Relaxed point defects in ZnBeSi2N4 (P21)

Each is one defect in a periodic cell, named by the atoms that it adds and removes. Nearby atoms may have rearranged, and its site needn't be the most stable one. Unless it was free, the lattice is the bulk crystal's, which may come from another functional.

One interstitial N atom (Be16N65Si32Zn16, charge -3), loosely relaxed in r2SCAN:
129
Lattice="6.0141 9.6824 -0.0026 -6.0141 9.6824 0.0026 5.974 0 10.2421" pbc="T T T"
N 0.64 1.75 0.375
Si 0.698 4.876 0.446
N 0.589 6.628 0.445
Si 0.719 9.685 0.418
Si 0.719 14.457 0.405
N 0.575 16.144 0.417
Zn -2.235 4.872 0.451
N -2.111 6.842 0.462
N 3.909 6.849 0.521
Zn -2.227 9.69 0.477
Zn 3.866 9.671 0.465
N 0.593 11.424 0.462
N -2.094 11.71 0.515
N 3.932 11.677 0.526
Zn -2.225 14.52 0.454
Si -5.184 9.576 0.595
N -4.169 8.326 1.613
Be 0.927 16.73 2.023
Be 0.618 1.841 2.118
N 0.738 4.383 2.084
Be 0.652 7.236 2.104
Si -2.484 7.439 2.076
N 0.781 9.08 2.056
Be 0.701 12.071 2.104
N 0.775 13.868 2.063
Si 3.786 7.277 2.195
Si -2.228 12.106 2.195
Si 3.734 12.123 2.187
N 6.421 9.906 2.265
N 3.693 13.84 2.326
N 3.707 4.183 2.362
N 3.67 9.013 2.379
N -2.12 9.13 2.432
N 2.214 11.43 2.747
N 2.335 1.745 2.776
N 2.275 6.614 2.776
Si -3.907 9.614 2.823
Si 2.166 4.863 2.924
Si 2.17 9.686 2.927
N 2.298 16.107 2.88
Be -0.769 4.891 2.994
N -0.864 6.693 3.022
Be -0.725 9.688 3.046
Si 2.206 14.441 2.967
Be -0.782 14.515 3.026
N 5.206 6.658 3.054
Be 5.096 9.794 3.12
N -0.773 11.534 3.058
N 4.994 11.586 3.179
Zn 2.178 2.417 4.622
N 2.06 4.441 4.607
Si -0.768 7.283 4.643
N 8.061 9.248 4.571
N 2.061 9.3 4.611
N 2.058 14.037 4.643
Zn 2.19 7.287 4.673
Si 5.266 7.28 4.689
N -0.616 9.025 4.672
N 5.347 9.014 4.696
Si -0.748 12.121 4.696
Zn 2.193 12.055 4.686
Si 5.225 12.177 4.734
N -0.632 13.863 4.656
N 5.371 13.903 4.672
Zn 2.187 16.948 4.666
Si 0.683 4.88 5.542
Zn -2.29 9.681 5.515
Si 6.698 9.699 5.514
N 3.874 2.015 5.621
Zn 3.741 4.845 5.558
N 0.553 6.616 5.589
N 6.57 6.584 5.6
N 3.877 6.845 5.625
Si 0.674 9.698 5.56
Zn 3.743 9.719 5.574
N 0.547 11.438 5.616
N 6.561 11.448 5.584
Si 0.683 14.528 5.554
Zn 3.732 14.562 5.566
N 3.88 16.551 5.634
N 3.868 11.718 5.679
N 6.766 4.245 7.2
Be 0.713 7.254 7.206
Be 6.72 7.254 7.205
N 0.769 9.08 7.187
N 6.789 9.082 7.174
Be 0.702 12.095 7.228
Be 6.728 12.086 7.195
N 6.774 13.92 7.18
Si 3.765 2.414 7.295
Si 3.754 7.267 7.294
Si 3.748 12.128 7.326
Si 3.768 16.956 7.3
N 3.696 4.161 7.473
N 3.7 9.013 7.451
N 9.729 9.014 7.485
N 3.689 13.87 7.493
N 2.242 6.576 7.864
N 8.261 6.602 7.877
N 8.26 11.425 7.868
N 2.237 11.464 7.86
Si 2.191 9.72 8.033
Si 2.182 4.837 8.057
Be 5.228 9.666 8.135
Si 8.208 9.681 8.053
Si 2.173 14.542 8.075
Be 5.228 14.51 8.148
N 5.172 1.81 8.173
Be 5.227 4.827 8.158
N 5.18 6.664 8.157
Be -0.739 9.654 8.201
N 5.173 11.491 8.17
N 5.173 16.326 8.173
N 2.106 9.337 9.649
N 8.067 4.464 9.737
N 5.39 9.023 9.741
N 8.1 9.287 9.732
N 5.37 13.819 9.744
N 8.083 14.059 9.71
Si 5.291 2.426 9.828
N 5.372 4.183 9.764
Zn 2.165 7.332 9.8
Si 5.24 7.284 9.808
Zn 8.204 7.277 9.807
Zn 2.188 12.124 9.809
Si 5.249 12.092 9.813
Zn 8.227 12.068 9.8
Si 5.271 16.92 9.832
N 5.455 18.639 9.817

One interstitial N atom (Be16N65Si32Zn16, charge +2, atomic moments summing to 0.7 μB), loosely relaxed in r2SCAN:
129
Lattice="6.0141 9.6824 -0.0026 -6.0141 9.6824 0.0026 5.974 0 10.2421" pbc="T T T"
Zn -2.201 9.85 0.064
Zn -2.237 4.784 0.413
Si 0.719 4.857 0.427
Si -5.325 9.706 0.402
Si 0.761 9.703 0.424
Zn 3.798 9.687 0.435
Zn -2.224 14.526 0.447
Si 0.72 14.535 0.425
N 0.592 1.758 0.471
N 0.592 6.597 0.487
N -2.115 6.84 0.513
N 3.913 6.849 0.513
N 0.59 11.432 0.479
N 3.916 11.692 0.508
N -2.104 11.753 0.5
N 0.584 16.274 0.479
N 6.707 9.065 2.044
N -1.69 9.519 2.017
Be 0.717 2.426 2.08
N 0.784 4.227 2.069
Be 0.783 7.243 2.084
N 0.892 9.089 2.073
Be 0.769 12.107 2.08
N 0.776 13.89 2.06
Be 0.674 16.876 2.098
Si -2.262 6.971 2.189
Si 3.795 7.248 2.184
Si -2.214 12.103 2.195
Si 3.801 12.102 2.18
N 3.721 4.149 2.365
N -2.591 8.791 2.392
N 3.762 8.998 2.354
N 3.721 13.847 2.355
N 2.276 1.718 2.754
N 2.276 6.582 2.764
N 2.297 11.431 2.769
N 2.221 16.193 2.781
Si 2.21 4.839 2.938
Be -0.735 4.774 3.034
Si -4.074 9.738 3.001
Si 2.294 9.693 2.954
Be 5.206 9.664 3.038
Be -0.768 14.498 3.043
Si 2.179 14.455 2.954
N -0.807 6.647 3.05
N 5.211 6.64 3.058
Be -0.335 9.799 3.07
N -0.748 11.546 3.07
N 5.216 11.494 3.055
N 2.079 4.429 4.604
N -0.585 9.03 4.588
N 2.101 9.277 4.615
N 8.071 9.261 4.611
N 5.401 13.851 4.643
N 2.076 14.092 4.626
Zn 2.204 2.441 4.698
Si -0.732 7.28 4.691
Zn 2.214 7.262 4.682
Si 5.272 7.266 4.703
N 5.396 9.01 4.653
Si -0.727 12.136 4.731
Zn 2.218 12.098 4.692
Si 5.274 12.112 4.702
N -0.616 13.865 4.662
Zn 2.199 16.927 4.686
Si 0.696 4.852 5.547
Zn -2.23 9.691 5.536
N 3.892 2.006 5.629
Zn 3.758 4.846 5.57
N 0.571 6.594 5.585
N 6.588 6.593 5.6
N 3.891 6.849 5.642
Si 0.712 9.696 5.551
Zn 3.774 9.682 5.59
Si 6.687 9.693 5.572
N 0.579 11.432 5.608
N 6.588 11.43 5.599
N 3.898 11.684 5.644
Si 0.698 14.534 5.564
Zn 3.769 14.527 5.564
N 3.895 16.549 5.617
N 6.778 4.232 7.198
Be 0.712 7.235 7.209
Be 6.736 7.237 7.216
N 0.758 9.064 7.178
N 6.772 9.072 7.199
Be 0.717 12.09 7.223
Be 6.743 12.095 7.21
N 6.776 13.913 7.182
Si 3.765 2.421 7.307
Si 3.763 7.253 7.314
Si 3.765 12.105 7.31
Si 3.767 16.947 7.297
N 9.716 9.011 7.448
N 3.702 4.163 7.479
N 3.702 9.002 7.5
N 3.703 13.848 7.479
N 2.246 6.582 7.885
N 8.268 6.591 7.876
N 2.251 11.42 7.893
N 8.265 11.425 7.879
Si 2.184 4.836 8.05
Si 2.166 9.676 8.036
Si 8.212 9.684 8.046
Be 5.241 4.818 8.144
Be -0.789 9.667 8.135
Be 5.274 9.659 8.106
Si 2.19 14.53 8.055
Be 5.235 14.514 8.137
N 5.189 1.81 8.169
N 5.187 6.648 8.182
N 5.186 11.484 8.182
N 5.189 16.334 8.163
N 8.078 4.451 9.73
N 2.046 9.259 9.725
N 8.091 9.267 9.719
N 8.068 14.108 9.721
N 5.375 18.691 9.743
Si 5.253 2.432 9.805
N 5.388 4.173 9.766
Si 5.262 7.249 9.816
Zn 2.166 7.251 9.79
Zn 8.209 7.256 9.792
N 5.418 8.991 9.771
Si 5.284 12.144 9.801
Zn 8.207 12.101 9.79
Zn 2.155 12.153 9.783
N 5.386 13.869 9.76
Si 5.248 16.949 9.804

One interstitial N atom (Be16N65Si32Zn16, charge -2, atomic moments summing to 0.8 μB), loosely relaxed in r2SCAN:
129
Lattice="6.0141 9.6824 -0.0026 -6.0141 9.6824 0.0026 5.974 0 10.2421" pbc="T T T"
N 0.641 1.784 0.355
Zn -2.237 4.868 0.442
Si 0.706 4.859 0.44
Si 0.713 9.686 0.417
Zn -2.22 14.526 0.445
Si 0.719 14.469 0.398
N 0.576 16.16 0.415
N 0.591 6.611 0.461
N -2.104 6.859 0.515
N 3.911 6.852 0.521
Si -5.266 9.658 0.536
Zn -2.246 9.672 0.475
Zn 3.827 9.678 0.464
N 0.596 11.425 0.463
N -2.087 11.693 0.509
N 3.93 11.683 0.52
N 1.528 18.158 1.637
Be 0.883 16.743 2.023
Be 0.71 1.966 2.082
N 0.759 4.315 2.077
Be 0.723 7.233 2.098
N 0.771 9.069 2.057
Be 0.712 12.074 2.099
N 0.786 13.891 2.062
Si -2.23 7.295 2.195
Si 3.788 7.269 2.194
Si -2.204 12.104 2.181
Si 3.734 12.122 2.182
N 6.366 9.972 2.285
N 3.707 13.847 2.329
N 3.721 4.174 2.353
N -2.181 9.032 2.416
N 3.657 9.004 2.379
N 2.215 11.431 2.746
N 2.358 1.731 2.757
N 2.278 6.593 2.773
Si -3.896 9.626 2.847
N 2.342 16.169 2.823
Si 2.183 4.841 2.923
Si 2.16 9.686 2.93
Si 2.22 14.478 2.949
Be -0.736 4.823 3.009
Be -0.753 9.659 3.033
Be -0.77 14.51 3.024
N -0.793 6.654 3.061
N 5.209 6.655 3.056
Be 5.048 9.77 3.149
N -0.774 11.511 3.051
N 4.999 11.581 3.171
Zn 2.181 2.408 4.622
N 2.068 4.429 4.603
N 8.052 9.247 4.57
N 2.057 9.292 4.61
N -0.626 13.857 4.648
N 2.067 14.075 4.622
Si -0.74 7.277 4.693
Zn 2.201 7.281 4.675
Si 5.262 7.275 4.696
N -0.62 9.016 4.665
N 5.336 9.009 4.697
Si -0.748 12.115 4.691
Zn 2.194 12.083 4.678
Si 5.228 12.165 4.733
N 5.383 13.892 4.67
Zn 2.191 16.947 4.661
Si 0.695 4.866 5.549
Zn -2.293 9.678 5.52
Si 6.688 9.695 5.518
Si 0.686 14.531 5.547
N 3.873 2.01 5.615
Zn 3.748 4.839 5.558
N 0.573 6.605 5.607
N 6.575 6.587 5.595
N 3.877 6.837 5.636
Si 0.674 9.699 5.557
Zn 3.733 9.718 5.583
N 0.552 11.438 5.605
N 6.563 11.442 5.58
Zn 3.742 14.55 5.568
N 3.885 16.543 5.633
N 3.865 11.718 5.671
N 6.769 4.244 7.191
Be 0.719 7.253 7.227
Be 6.722 7.253 7.206
N 0.762 9.081 7.185
N 6.781 9.077 7.174
Be 0.702 12.096 7.219
Be 6.728 12.083 7.197
N 6.779 13.917 7.185
Si 3.759 2.417 7.289
Si 3.749 7.266 7.306
Si 3.75 12.125 7.321
Si 3.766 16.954 7.302
N 3.695 4.163 7.471
N 3.694 9.011 7.461
N 9.717 9.013 7.473
N 3.693 13.868 7.49
N 2.246 6.585 7.899
N 8.259 6.6 7.875
N 8.257 11.424 7.866
N 2.237 11.461 7.854
Si 2.184 9.717 8.036
Si 8.199 9.681 8.049
Si 2.185 4.843 8.062
Be 5.224 9.663 8.135
Si 2.175 14.541 8.067
Be 5.229 14.511 8.148
N 5.168 1.816 8.163
Be 5.226 4.831 8.151
N 5.175 6.661 8.171
Be -0.762 9.661 8.181
N 5.176 11.488 8.164
N 5.174 16.332 8.174
N 8.073 4.459 9.731
N 5.38 9.018 9.75
N 2.08 9.348 9.663
N 8.084 9.278 9.726
N 5.372 13.818 9.746
N 8.086 14.064 9.715
Si 5.274 2.44 9.81
N 5.369 4.191 9.759
Si 5.247 7.281 9.816
Zn 8.204 7.27 9.803
Zn 2.211 12.125 9.786
Si 5.255 12.089 9.805
Zn 8.221 12.072 9.793
Si 5.267 16.937 9.827
N 5.409 18.668 9.794
Zn 2.163 7.359 9.858

One interstitial Zn atom (Be16N64Si32Zn17, charge +2), loosely relaxed in r2SCAN:
129
Lattice="6.0141 9.6824 -0.0026 -6.0141 9.6824 0.0026 5.974 0 10.2421" pbc="T T T"
N 0.619 1.622 0.233
Si -5.269 9.595 0.348
Zn -2.208 4.828 0.395
Si 0.733 4.835 0.385
Zn 3.815 9.649 0.411
Zn -2.209 9.667 0.416
Si 0.735 9.655 0.408
Zn -2.203 14.487 0.437
Si 0.732 14.496 0.398
N 0.606 6.563 0.466
N -2.084 6.809 0.502
N 3.922 6.807 0.5
N 0.616 11.395 0.465
N -2.074 11.664 0.511
N 3.929 11.675 0.502
N 0.606 16.233 0.464
Zn 0.95 2.207 1.991
N 0.856 4.238 2.033
N 6.831 9.073 2.044
N 0.805 13.87 2.039
Be 0.79 7.218 2.062
Si -2.238 7.265 2.146
N 0.811 9.024 2.052
Be 0.744 12.034 2.086
Si 3.714 12.054 2.148
Be 0.736 16.881 2.076
Si 3.812 7.23 2.163
Si -2.113 12.066 2.189
N -2.252 8.973 2.329
N 3.751 8.983 2.34
N 3.762 4.13 2.355
N 3.766 13.843 2.381
N 2.279 16.239 2.748
N 2.299 6.565 2.755
N 2.263 11.391 2.757
N 2.511 1.633 2.88
Be -0.421 3.649 2.884
Si 2.267 4.832 2.931
Si 2.22 9.638 2.926
Si 2.155 14.508 2.922
N 5.234 6.628 3.037
Be 5.302 9.509 2.99
Si -3.736 9.608 2.954
Be -0.71 9.634 3.012
N -0.704 11.467 3.043
Be -0.744 14.481 3.023
N -0.874 6.685 3.103
N 5.16 11.61 3.074
Be 4.647 14.879 3.44
N 2.084 4.4 4.587
N -0.599 9.021 4.648
N 5.417 8.984 4.619
N 2.096 9.249 4.596
N 8.113 9.21 4.609
N -0.592 13.826 4.632
N 5.392 13.835 4.577
N 2.099 14.088 4.593
Zn 2.234 2.405 4.703
Si 5.292 7.234 4.685
Si -0.733 7.312 4.73
Zn 2.222 7.25 4.673
Si -0.701 12.083 4.69
Zn 2.205 12.077 4.672
Zn 2.212 16.91 4.684
Si 5.244 12.042 4.776
Si 0.727 4.854 5.531
Si 6.73 9.643 5.536
Si 0.721 9.678 5.549
Si 0.701 14.503 5.55
N 3.917 1.984 5.609
Zn 3.788 4.814 5.556
N 0.578 6.577 5.578
N 6.598 6.557 5.59
N 3.905 6.817 5.615
Zn 3.777 9.622 5.56
Zn -2.241 9.675 5.569
N 0.6 11.412 5.603
N 6.595 11.397 5.578
N 3.903 16.494 5.634
N 3.871 11.651 5.651
Zn 3.715 14.503 5.657
N 6.778 13.878 7.148
N 6.794 4.194 7.181
Be 0.732 7.214 7.213
Be 6.738 7.207 7.211
N 0.781 9.033 7.176
N 6.787 9.035 7.173
Be 0.725 12.045 7.211
Be 6.739 12.045 7.212
Si 3.771 2.387 7.272
Si 3.784 7.22 7.292
Si 3.769 12.049 7.326
Si 3.773 16.91 7.312
N 3.709 4.129 7.46
N 3.724 8.964 7.46
N 9.723 8.968 7.462
N 3.708 13.799 7.487
N 2.262 6.543 7.856
N 8.274 6.548 7.877
N 2.264 11.373 7.876
N 8.27 11.393 7.851
Si 2.196 4.804 8.031
Si 2.207 9.627 8.043
Si 8.21 9.647 8.04
N 5.17 1.77 8.129
Be 5.245 4.79 8.128
Be -0.772 9.622 8.124
Be 5.256 9.619 8.133
Si 2.188 14.492 8.06
Be 5.249 14.47 8.139
N 5.201 6.609 8.166
N 5.204 11.454 8.164
N 5.196 16.281 8.159
Si 5.256 2.386 9.748
N 8.096 4.396 9.723
N 2.106 9.179 9.704
N 8.097 9.245 9.714
Zn 2.241 12.083 9.749
N 5.398 13.814 9.748
N 8.092 14.073 9.706
N 5.385 18.624 9.733
N 5.397 4.126 9.757
Zn 2.205 7.195 9.769
Si 5.271 7.245 9.8
Zn 8.216 7.245 9.788
N 5.398 8.979 9.752
Si 5.283 12.075 9.804
Zn 8.203 12.066 9.758
Si 5.262 16.894 9.797

One interstitial Zn atom (Be16N64Si32Zn17, charge +1, atomic moments summing to 0.6 μB), loosely relaxed in r2SCAN:
129
Lattice="6.0141 9.6824 -0.0026 -6.0141 9.6824 0.0026 5.974 0 10.2421" pbc="T T T"
N 0.627 1.625 0.233
Zn -2.2 4.82 0.415
Si 0.747 4.834 0.378
Si -5.265 9.598 0.351
Zn 3.814 9.634 0.412
Zn -2.209 9.666 0.421
Si 0.731 9.658 0.415
Zn -2.196 14.49 0.43
Si 0.743 14.495 0.419
N 0.608 6.56 0.461
N -2.082 6.808 0.506
N 3.925 6.81 0.501
N 0.614 11.4 0.464
N 3.932 11.65 0.489
N -2.073 11.665 0.507
N 0.608 16.234 0.463
Zn 0.92 2.211 2.009
N 0.897 4.236 2.014
N 0.82 18.762 2.044
Be 0.75 7.198 2.084
N 0.804 9.023 2.053
Si 3.726 12.039 2.139
Be 0.757 12.054 2.093
N 0.833 13.885 2.063
Be 0.743 16.885 2.074
Si 3.815 7.232 2.166
Si -2.228 7.255 2.159
Si -2.112 12.068 2.185
N 3.78 4.132 2.346
N -2.249 8.972 2.328
N 3.749 8.981 2.342
N 3.763 13.795 2.347
N 2.266 11.379 2.748
N 2.261 16.264 2.734
N 2.305 6.566 2.755
N 2.508 1.636 2.872
Be -0.393 3.742 2.9
Si 2.287 4.834 2.926
Si 2.215 9.633 2.922
N 5.234 6.626 3.037
Si -3.734 9.608 2.954
Be -0.713 9.633 3.014
Be 5.293 9.554 2.995
N -0.707 11.468 3.044
Be -0.718 14.472 3.019
Si 2.228 14.52 2.98
N -0.834 6.684 3.078
N 5.157 11.556 3.068
Be 4.54 14.875 3.505
N 2.107 4.405 4.583
N -0.599 9.015 4.643
N 5.419 8.981 4.622
N 2.094 9.244 4.595
N 8.113 9.205 4.607
N -0.636 13.821 4.642
N 5.463 13.773 4.553
N 2.013 14.023 4.618
Zn 2.233 2.405 4.698
Zn 2.212 7.245 4.671
Si 5.29 7.234 4.682
Si -0.745 7.295 4.718
Si -0.713 12.079 4.693
Zn 2.202 12.052 4.671
Zn 2.211 16.892 4.676
Si 5.26 12.035 4.76
Si 0.73 4.836 5.516
Si 6.735 9.637 5.536
Si 0.714 9.672 5.544
N 3.909 1.973 5.615
Zn 3.775 4.824 5.567
N 0.568 6.563 5.576
N 6.589 6.55 5.593
N 3.901 6.825 5.616
Zn 3.778 9.622 5.557
Zn -2.24 9.659 5.575
N 0.587 11.404 5.606
N 6.602 11.384 5.583
N 3.88 11.639 5.639
Si 0.664 14.489 5.555
Zn 3.674 14.567 5.563
N 3.893 16.57 5.663
N 6.786 13.876 7.145
N 6.777 4.197 7.192
Be 0.725 7.208 7.207
Be 6.741 7.208 7.211
N 0.782 9.032 7.175
N 6.79 9.033 7.178
Be 0.722 12.046 7.21
Be 6.739 12.047 7.207
Si 3.767 2.384 7.275
Si 3.781 7.221 7.292
Si 3.771 12.065 7.303
Si 3.772 16.932 7.327
N 3.711 13.817 7.441
N 3.708 4.126 7.466
N 3.724 8.965 7.461
N 9.725 8.988 7.489
N 2.26 6.543 7.858
N 8.272 6.557 7.881
N 2.269 11.379 7.867
N 8.264 11.398 7.86
Si 2.195 4.803 8.036
Si 2.208 9.632 8.04
Si 8.207 9.654 8.049
Si 2.196 14.497 8.039
N 5.174 1.772 8.128
Be 5.247 4.786 8.135
Be -0.773 9.63 8.131
Be 5.251 9.624 8.134
Be 5.245 14.475 8.123
N 5.196 6.611 8.168
N 5.201 11.462 8.16
N 5.196 16.287 8.163
Si 5.259 2.383 9.75
N 8.108 4.401 9.705
N 2.109 9.182 9.701
N 8.089 9.245 9.72
Zn 2.244 12.088 9.745
N 5.408 13.82 9.746
N 8.097 14.076 9.711
N 5.391 18.625 9.736
N 5.403 4.122 9.761
Zn 2.21 7.195 9.776
Si 5.271 7.243 9.804
Zn 8.215 7.246 9.793
N 5.396 8.98 9.753
Si 5.284 12.082 9.8
Zn 8.206 12.072 9.767
Si 5.269 16.895 9.8

One interstitial Be atom (Be17N64Si32Zn16, charge +2), loosely relaxed in r2SCAN:
129
Lattice="6.0141 9.6824 -0.0026 -6.0141 9.6824 0.0026 5.974 0 10.2421" pbc="T T T"
Si -5.25 9.617 0.331
Zn -2.232 4.834 0.444
Si 0.727 4.894 0.382
Zn -2.203 9.675 0.434
Si 0.707 9.681 0.415
Zn 3.78 9.664 0.442
Zn -2.22 14.531 0.43
Si 0.716 14.521 0.421
N 0.597 6.607 0.461
N -2.098 6.837 0.508
N 3.909 6.85 0.511
N 0.585 11.422 0.476
N -2.105 11.685 0.516
N 3.911 11.669 0.528
N 0.591 16.272 0.481
N 0.588 1.727 0.557
Be 1.302 2.742 1.74
N 0.865 4.271 2.016
N 6.836 9.179 2.03
Be 0.727 7.234 2.089
N 0.746 9.055 2.059
Be 0.727 12.079 2.088
N 0.781 13.906 2.065
Be 0.709 16.857 2.11
Si -2.219 7.234 2.177
Si 3.776 7.245 2.181
Be 6.308 10.795 2.198
Si -2.165 12.108 2.185
Si 3.715 12.083 2.183
N -2.269 8.987 2.347
N 3.735 4.161 2.353
N 3.649 8.981 2.365
N 3.716 13.818 2.363
N 2.255 1.749 2.731
N 2.272 6.591 2.77
N 2.22 11.411 2.762
N 2.266 16.264 2.754
Si -3.734 9.649 2.947
Si 2.134 9.666 2.939
Si 2.198 14.512 2.94
Be -0.789 4.809 3.042
Si 2.244 4.873 2.954
N 5.21 6.656 3.049
Be -0.746 9.637 3.024
Be -0.738 14.491 3.028
N -0.81 6.618 3.052
N 5.066 11.343 3.118
N -0.809 11.471 3.067
Be 4.87 9.611 3.278
N 2.082 4.416 4.6
N -0.625 8.993 4.64
N 2.062 9.262 4.61
N 8.089 9.267 4.59
N -0.615 13.841 4.643
N 5.401 13.814 4.623
N 2.08 14.102 4.607
Zn 2.199 2.427 4.699
Si 5.266 7.232 4.712
Si -0.741 7.252 4.695
Zn 2.196 7.261 4.692
N 5.365 8.975 4.697
Si -0.742 12.103 4.709
Zn 2.184 12.1 4.684
Si 5.257 12.086 4.726
Zn 2.206 16.93 4.681
Si 0.694 4.831 5.54
Si 0.696 14.518 5.548
N 3.884 1.994 5.636
Zn 3.766 4.821 5.574
N 0.565 6.567 5.593
N 6.588 6.576 5.595
N 3.878 6.817 5.631
Zn -2.248 9.67 5.576
Si 0.676 9.677 5.55
Zn 3.721 9.676 5.609
Si 6.707 9.671 5.551
N 0.561 11.416 5.608
N 6.581 11.408 5.584
N 3.87 11.676 5.641
Zn 3.766 14.516 5.56
N 3.887 16.518 5.628
N 6.778 4.213 7.184
Be 0.711 7.217 7.213
Be 6.731 7.227 7.214
N 0.759 9.053 7.187
N 6.785 9.055 7.183
Be 0.711 12.075 7.214
Be 6.733 12.071 7.216
N 6.778 13.889 7.176
Si 3.765 2.405 7.313
Si 3.764 7.232 7.301
Si 3.769 12.095 7.304
Si 3.767 16.929 7.301
N 3.703 4.146 7.486
N 3.705 8.979 7.473
N 9.716 8.992 7.478
N 3.702 13.833 7.474
N 2.246 6.565 7.88
N 8.266 6.572 7.878
N 2.248 11.405 7.878
N 8.265 11.412 7.883
Si 2.193 9.653 8.025
Si 2.188 14.514 8.037
Si 2.182 4.82 8.053
Be 5.234 4.811 8.137
Be -0.783 9.647 8.135
Be 5.239 9.65 8.138
Si 8.2 9.668 8.056
Be 5.238 14.492 8.138
N 5.193 1.796 8.201
N 5.187 6.633 8.171
N 5.183 11.479 8.171
N 5.186 16.316 8.173
N 8.08 4.411 9.713
N 5.378 9.005 9.748
N 2.102 9.247 9.697
N 8.076 9.265 9.731
Zn 2.24 12.099 9.721
N 8.075 14.099 9.728
Si 5.229 2.439 9.827
N 5.388 4.163 9.776
Zn 2.195 7.218 9.788
Si 5.253 7.27 9.802
Zn 8.206 7.266 9.78
Si 5.265 12.106 9.805
Zn 8.191 12.092 9.79
N 5.379 13.845 9.761
Si 5.252 16.931 9.808
N 5.382 18.681 9.757

One interstitial Be atom (Be17N64Si32Zn16, charge +1, atomic moments summing to 0.6 μB), loosely relaxed in r2SCAN:
129
Lattice="6.0141 9.6824 -0.0026 -6.0141 9.6824 0.0026 5.974 0 10.2421" pbc="T T T"
Zn -2.228 4.833 0.445
Si 0.743 4.852 0.408
Si -5.253 9.637 0.351
Zn -2.195 9.687 0.444
Si 0.71 9.68 0.406
Zn 3.783 9.66 0.444
Zn -2.208 14.525 0.428
Si 0.726 14.531 0.417
N 0.596 6.58 0.469
N -2.098 6.835 0.509
N 3.913 6.849 0.507
N 0.597 11.42 0.456
N -2.065 11.694 0.499
N 3.889 11.669 0.523
N 0.598 16.28 0.478
N 0.564 1.714 0.553
Be 1.234 2.592 1.967
N 0.883 4.235 2.038
N 0.74 9.045 2.05
N 6.867 9.199 2.028
Be 0.727 7.218 2.088
Be 6.061 10.829 2.128
Be 0.72 12.074 2.09
N 0.789 13.92 2.059
Be 0.723 16.905 2.105
Si -2.218 7.247 2.179
Si 3.776 7.239 2.179
Si -2.082 12.129 2.172
Si 3.646 12.08 2.18
N 3.791 4.187 2.348
N -2.255 8.99 2.351
N 3.62 8.969 2.367
N 3.704 13.814 2.358
N 2.487 1.763 2.774
N 2.279 6.576 2.769
N 2.16 11.411 2.752
N 2.27 16.273 2.754
Si 2.268 4.848 2.94
Si -3.729 9.713 2.934
Si 2.114 9.666 2.936
Si 2.199 14.526 2.938
Be -0.77 4.792 3.029
N 5.221 6.675 3.046
Be -0.738 9.643 3.016
Be -0.722 14.511 3.024
N -0.809 6.616 3.051
N -0.716 11.497 3.053
N 4.876 11.292 3.161
Be 4.786 9.622 3.308
N 2.097 4.411 4.596
N -0.623 8.994 4.641
N 2.055 9.261 4.609
N 8.084 9.272 4.581
N -0.604 13.848 4.645
N 5.401 13.803 4.612
N 2.083 14.103 4.605
Zn 2.21 2.414 4.67
Si 5.266 7.24 4.71
Si -0.74 7.251 4.693
Zn 2.197 7.254 4.682
N 5.347 8.98 4.694
Si -0.719 12.108 4.702
Zn 2.178 12.097 4.679
Si 5.225 12.075 4.71
Zn 2.207 16.943 4.673
Si 0.701 4.819 5.524
Si 6.701 9.677 5.529
Si 0.702 14.523 5.549
N 3.903 1.995 5.626
Zn 3.772 4.822 5.569
N 0.567 6.56 5.589
N 6.589 6.582 5.594
N 3.879 6.82 5.632
Zn -2.255 9.674 5.564
Si 0.675 9.679 5.555
Zn 3.709 9.677 5.621
N 0.569 11.418 5.62
N 6.568 11.412 5.557
Zn 3.772 14.511 5.557
N 3.888 16.514 5.628
N 3.851 11.676 5.658
N 6.782 4.217 7.187
Be 0.716 7.217 7.209
Be 6.735 7.233 7.209
N 0.762 9.056 7.19
N 6.782 9.057 7.17
Be 0.716 12.078 7.223
Be 6.728 12.071 7.191
N 6.784 13.889 7.167
Si 3.771 2.403 7.299
Si 3.765 7.234 7.303
Si 3.76 12.098 7.316
Si 3.768 16.928 7.3
N 3.705 4.145 7.482
N 3.7 8.98 7.479
N 9.717 8.991 7.473
N 3.706 13.838 7.476
N 2.248 6.567 7.88
N 8.266 6.574 7.879
N 2.246 11.415 7.904
N 8.264 11.409 7.859
Si 2.185 4.821 8.049
Si 2.191 9.665 8.038
Si 8.2 9.666 8.045
Si 2.191 14.513 8.046
Be 5.238 4.807 8.146
Be -0.785 9.647 8.142
Be 5.241 9.648 8.136
Be 5.24 14.499 8.136
N 5.185 1.796 8.198
N 5.184 6.629 8.172
N 5.191 11.481 8.155
N 5.188 16.318 8.17
N 8.089 4.404 9.714
N 5.382 8.996 9.744
N 2.104 9.261 9.703
N 8.075 9.258 9.721
N 5.397 13.851 9.75
N 8.082 14.099 9.722
Si 5.228 2.429 9.831
N 5.392 4.153 9.783
Zn 2.199 7.243 9.792
Si 5.257 7.257 9.808
Zn 8.202 7.256 9.79
Zn 2.223 12.096 9.792
Si 5.28 12.111 9.787
Zn 8.189 12.093 9.765
Si 5.257 16.937 9.808
N 5.386 18.679 9.758
